Relaxed surfaces of Ta2Se4O13 (Pc)

Miller indices refer to the conventional cell with roughly a = 11.4 Å, b = 6.6 Å, c = 7.5 Å, beta = 109.3°. A slab's termination, or an adsorbate's site, needn't be the most stable one. Unless it was free, the lattice is the bulk crystal's, which may come from another functional.

A (100) slab (26 O, 8 Se and 4 Ta atoms), relaxed in r2SCAN+rVV10 with the first 14 atoms held:
38
Lattice="6.6175 0 0 0 7.4387 0 0 0 25.6394" pbc="T T F"
O 1.903 3.062 12.397
O 4.714 6.781 12.397
O 1.963 0.383 12.546
O 6.11 1.679 12.495
Ta 6.567 3.536 12.463
O 4.655 4.103 12.546
O 0.507 5.398 12.495
Ta 0.05 7.256 12.463
Se 3 1.756 12.56
Se 3.618 5.475 12.56
O 3.233 1.852 14.249
O 3.384 5.571 14.249
O 0.014 3.501 14.447
O 6.604 7.221 14.447
O 3.34 1.934 7.173
O 0.944 0.4 8.106
O 5.754 4.212 8.085
Se 3.46 1.42 8.682
Se 3.311 4.586 8.772
Se 0.323 3.446 8.873
O 1.527 4.843 8.949
Se 6.286 7.214 8.859
O 5.255 1.332 8.961
O 3.296 2.982 9.657
O 3.815 5.592 9.943
O 6.456 3.591 10.523
O 0.132 7.278 10.52
Se 0.299 3.576 16.111
Ta 3.291 5.484 16.081
Se 6.287 7.341 16.106
O 5.224 1.222 16.162
O 1.368 4.948 16.187
O 5.219 5.99 16.314
O 1.347 2.269 16.354
O 3.752 3.719 16.52
O 2.809 7.24 16.538
Ta 3.31 1.755 16.637
O 3.402 1.738 18.349

A (010) slab (52 O, 16 Se and 8 Ta atoms), relaxed in r2SCAN+rVV10 with the first 24 atoms held:
76
Lattice="7.4387 0 0 -3.7247 10.7394 0 0 0 28.2355" pbc="T T F"
O 0.389 0.092 12.155
O -0.657 10.682 12.214
O 0.976 7.282 12.5
O 2.329 3.843 12.72
O 4.995 3.613 12.751
O 3.997 6.281 13.436
O 5.403 0.04 13.611
Se -0.426 7.219 13.655
Se 3.642 3.653 13.808
O 3.576 8.791 13.935
Ta 7.261 0.008 14.067
O -0.213 1.993 14.131
O 3.507 1.993 14.104
Ta 3.542 0.008 14.168
O -0.144 8.791 14.3
Se -0.078 3.653 14.427
O 1.684 0.04 14.625
Se 3.293 7.219 14.58
O 0.277 6.281 14.8
O 1.276 3.613 15.485
O 6.048 3.843 15.516
O 4.695 7.282 15.736
O 3.062 10.682 16.021
O 4.108 0.092 16.08
O 0.768 9.094 7.089
O 3.685 9.273 7.4
Se 4.284 7.69 7.634
Se -0.018 4.575 8.017
O 2.788 7.134 8.209
Ta 1.871 9.072 8.404
O 0.18 6.131 8.49
O 1.194 3.685 8.9
O 5.997 4.087 8.894
O -2.267 7.764 9.142
O 0.756 10.631 9.3
O 3.117 10.34 9.683
O 1.266 8.165 10.101
O 3.663 3.723 10.315
O 5.767 1.894 10.543
Se 5.539 0.195 10.622
O 1.982 5.739 10.694
Ta 1.826 3.708 10.765
Ta 5.529 3.811 10.795
Se 0.624 6.758 10.766
O 1.775 1.766 10.866
Se 4.515 7.307 10.885
O 5.305 5.81 10.972
Se 1.756 0.069 11.118
O -0.051 4.045 11.305
O -1.838 8.299 11.593
O 1.882 8.299 16.642
O 3.668 4.045 16.93
Se 5.475 0.069 17.117
O 1.585 5.81 17.264
O 5.494 1.766 17.37
Ta 1.81 3.811 17.441
Se 0.796 7.307 17.351
Ta 5.546 3.708 17.471
O -1.737 5.739 17.541
Se 4.343 6.758 17.469
Se 1.82 0.195 17.614
O 2.048 1.894 17.693
O -0.056 3.723 17.921
O -2.454 8.165 18.134
O -0.603 10.34 18.552
O -2.964 10.631 18.936
O 1.452 7.764 19.094
O 4.914 3.685 19.336
O 2.278 4.087 19.342
O 3.899 6.131 19.746
Ta -1.848 9.072 19.832
O -0.931 7.134 20.027
Se 3.702 4.575 20.219
Se 0.564 7.69 20.601
O -0.035 9.273 20.835
O -2.951 9.094 21.147

A (100) slab (26 O, 8 Se and 4 Ta atoms), relaxed in r2SCAN+rVV10 with the first 24 atoms held:
38
Lattice="6.6175 0 0 0 7.4387 0 0 0 27.6374" pbc="T T F"
O 6.11 1.679 11.949
O 1.903 3.062 11.851
Ta 6.567 3.536 11.917
O 0.507 5.398 11.949
O 4.714 6.781 11.851
Ta 0.05 7.256 11.917
O 1.963 0.383 12
Se 3 1.756 12.014
O 4.655 4.103 12
Se 3.618 5.475 12.014
O 3.233 1.852 13.703
O 3.384 5.571 13.703
O 0.014 3.501 13.901
O 6.604 7.221 13.901
O 5.25 1.27 15.521
O 1.367 4.99 15.521
Se 0.31 3.636 15.561
Se 6.308 7.356 15.561
Ta 3.333 1.801 15.666
Ta 3.284 5.52 15.666
O 1.398 2.324 15.752
O 3.821 3.681 15.752
O 5.22 6.043 15.752
O 2.797 7.4 15.752
O 6.185 0.231 7.354
Se 0.163 4.325 8.499
Se 5.51 7.244 8.73
O 1.497 5.155 8.79
O 5.297 5.509 8.818
O 4.126 0.445 9.214
O 6.454 3.447 9.959
O 0.073 7.403 9.969
O 3.385 1.806 17.595
O 3.112 5.497 17.644
O 0.732 4.321 18.144
Se 1.983 5.044 18.879
Se 2.502 1.949 19.09
O 2.946 3.598 19.585

A (011) slab (78 O, 24 Se and 12 Ta atoms), relaxed in r2SCAN+rVV10 with the first 45 atoms held:
114
Lattice="9.9562 0 0 -2.7829 11.0211 0 0 0 29.3349" pbc="T T F"
O 5.8 0.783 11.816
O 2.751 8.118 11.904
O 7.139 5.472 12.249
O 4.599 3.417 12.268
O 8.551 0.888 12.388
O 5.529 8.05 12.426
Se 7.244 8.033 12.563
O 7.471 9.703 12.835
Se 3.312 4.244 12.856
O 3.952 5.842 12.922
O 0.141 7.946 12.875
Ta 0.326 0.619 13.17
Se -0.354 4.061 13.187
Ta 3.835 7.732 13.433
O 0.483 2.571 13.506
O 0.733 5.111 13.813
O 3.766 9.66 13.902
O 2.054 0.504 14.052
O 7.491 7.495 14.171
O 2.182 7.411 14.533
Se 0.478 7.581 14.522
Se 6.453 0.187 14.578
O 4.749 0.386 14.563
Se 6.706 3.844 14.591
O 3.592 3.902 14.619
O 8.522 3.89 14.673
O 9.386 0.3 14.937
O 4.856 7.392 15.052
O 0.394 9.173 15.134
Ta 3.072 0.056 15.614
O 6.489 5.225 15.597
O 6.471 2.633 15.67
Se 2.242 3.46 15.796
Ta 6.547 7.16 15.915
O 2.981 1.945 16.223
O 3.979 10.79 16.216
O 6.563 9.11 16.292
Se 6.861 10.757 16.536
O -1.381 10.693 16.634
O -1.648 7.007 16.722
O 0.2 2.306 17.086
O 2.741 4.361 17.067
O 1.131 6.939 17.244
O 1.37 10.798 17.206
Se 2.846 6.922 17.381
O 5.506 1.48 6.617
O -0.657 4.903 7.471
O -0.176 8.958 7.571
Se 1.505 9.196 7.794
Se 7.818 5.304 7.946
O 7.867 7.086 7.897
O 4.325 9.063 7.985
O 3.991 3.336 8.128
Ta 4.941 1.619 8.244
Se 3.742 5.052 8.202
O 1.462 10.774 8.424
O 5.16 5.71 8.621
Ta -1.744 8.737 8.828
O -1.779 10.711 8.889
O 6.492 1.812 9.243
O 1.744 8.32 9.245
Se 4.683 8.744 9.531
O 6.457 8.706 9.577
Se 0.863 1.216 9.712
O 9.138 1.38 9.708
Se 1.076 5.035 9.819
O 2.943 5.116 9.808
O 8.011 5.156 9.759
O 3.809 1.555 10.198
O -0.813 8.32 10.289
O 4.591 10.322 10.278
O 0.875 3.704 10.736
Ta 7.472 1.147 10.825
Se 6.687 4.568 10.963
O 0.923 6.292 10.953
Ta 1.052 8.293 11.183
O 1.187 0.772 11.323
O 1.018 10.189 11.309
O 7.463 3.08 11.375
Se 4.075 0.898 11.693
O -0.523 4.754 17.677
O 5.687 6.915 17.677
O 3.027 8.651 17.746
Se 8.91 3.128 17.778
Ta 3.058 10.551 18.007
Se 5.259 3.006 18.138
O 6.073 1.459 18.342
Ta -0.564 6.663 18.272
O 6.433 4.033 18.633
O -0.476 8.56 18.666
O 4.98 10.41 18.735
O 3.096 6.267 18.883
Se 6.013 6.522 19.342
O 7.701 6.475 19.349
O -0.554 2.906 19.511
O 4.352 2.88 19.672
Se -0.502 9.949 19.728
Se 2.499 2.961 19.805
O 0.344 6.154 19.896
O -2.278 9.937 19.894
O 2.418 10.386 19.882
O 5.752 8.043 20.072
Ta 5.826 10.043 20.285
O 2.259 1.686 20.749
O 2.777 7.97 20.712
Se 8.264 2.503 20.9
O 2.581 4.323 20.918
Ta 1.915 6.156 20.891
O 8.802 0.793 20.964
O 0.026 9.334 21.13
Se 2.636 9.518 21.358
O 4.328 9.818 21.568
O 9.031 3.204 22.102
O 1.444 6.37 22.531

A (110) slab (52 O, 16 Se and 8 Ta atoms), relaxed in r2SCAN+rVV10 with the first 28 atoms held:
76
Lattice="7.4387 0 0 -3.7247 12.6145 0 0 0 26.5972" pbc="T T F"
O 5.569 3.036 11.275
O -2.041 8.911 11.357
O 4.995 0.321 11.635
O 2.329 0.534 11.73
Se 0.795 4.394 11.702
Se 4.514 4.249 11.937
O 1.857 5.617 11.936
O -0.218 10.847 11.938
O 3.501 10.832 11.961
O 3.062 8.096 12.494
O 0.383 8.191 12.623
Se -0.083 12.416 12.556
O 5.576 5.008 12.924
Se 3.636 12.091 13.084
O 0.976 3.577 13.346
Se 1.756 7.66 13.513
O 3.997 2.234 13.618
Se -1.963 7.336 14.039
O -2.449 11.502 13.963
O 2.324 11.682 14.11
Se -0.426 2.917 14.297
O 1.852 8.975 14.598
O -1.867 8.896 14.727
O 0.277 1.518 14.779
O -0.657 6.621 14.887
O 4.103 6.779 14.915
Se 3.293 2.432 15.085
O -0.039 10.948 15.301
O 1.406 6.907 7.844
Se -0.092 3.533 7.907
O 4.54 5.831 8.001
O 1.239 2.591 8.381
Se -0.087 6.69 8.405
Se -1.99 10.851 8.425
O 6.026 2.721 8.487
O 1.858 12.516 8.827
O -1.838 12.42 8.974
O 0.07 4.885 9.073
O -0.697 10.051 9.214
Se 3.569 5.849 9.284
O 4.103 10.286 9.293
O 3.647 1.787 9.645
O 3.564 7.576 9.73
Ta 5.531 1.261 9.905
Ta 1.822 1.532 10.032
O -0.118 7.369 9.991
O -0.007 1.255 10.503
O 1.672 9.433 10.532
O 4.751 5.472 10.578
Ta 3.532 9.127 10.788
Ta -0.187 9.143 10.917
O 1.876 3.278 10.969
O 3.381 4.039 15.413
Ta -1.914 10.563 15.596
O -0.104 3.829 15.692
Ta 1.821 10.561 15.677
O 3.698 10.437 16.125
O 4.908 1.914 16.155
O 1.605 5.945 16.254
Ta -0.253 5.658 16.536
O -2.018 12.519 16.595
Ta 3.536 5.914 16.652
Se 0.543 1.065 16.788
O 5.378 5.293 16.934
O 1.882 12.135 16.951
O 1.239 9.41 17.236
O -1.384 9.795 17.393
O 1.64 2.217 17.498
Se 4.853 0.941 17.608
O -0.412 7.355 17.598
O 3.566 7.236 17.769
Se -0.113 8.93 18.129
O 2.957 4.441 18.2
O 0.268 4.599 18.285
O 6.122 1.54 18.474
Se 1.591 3.715 18.743
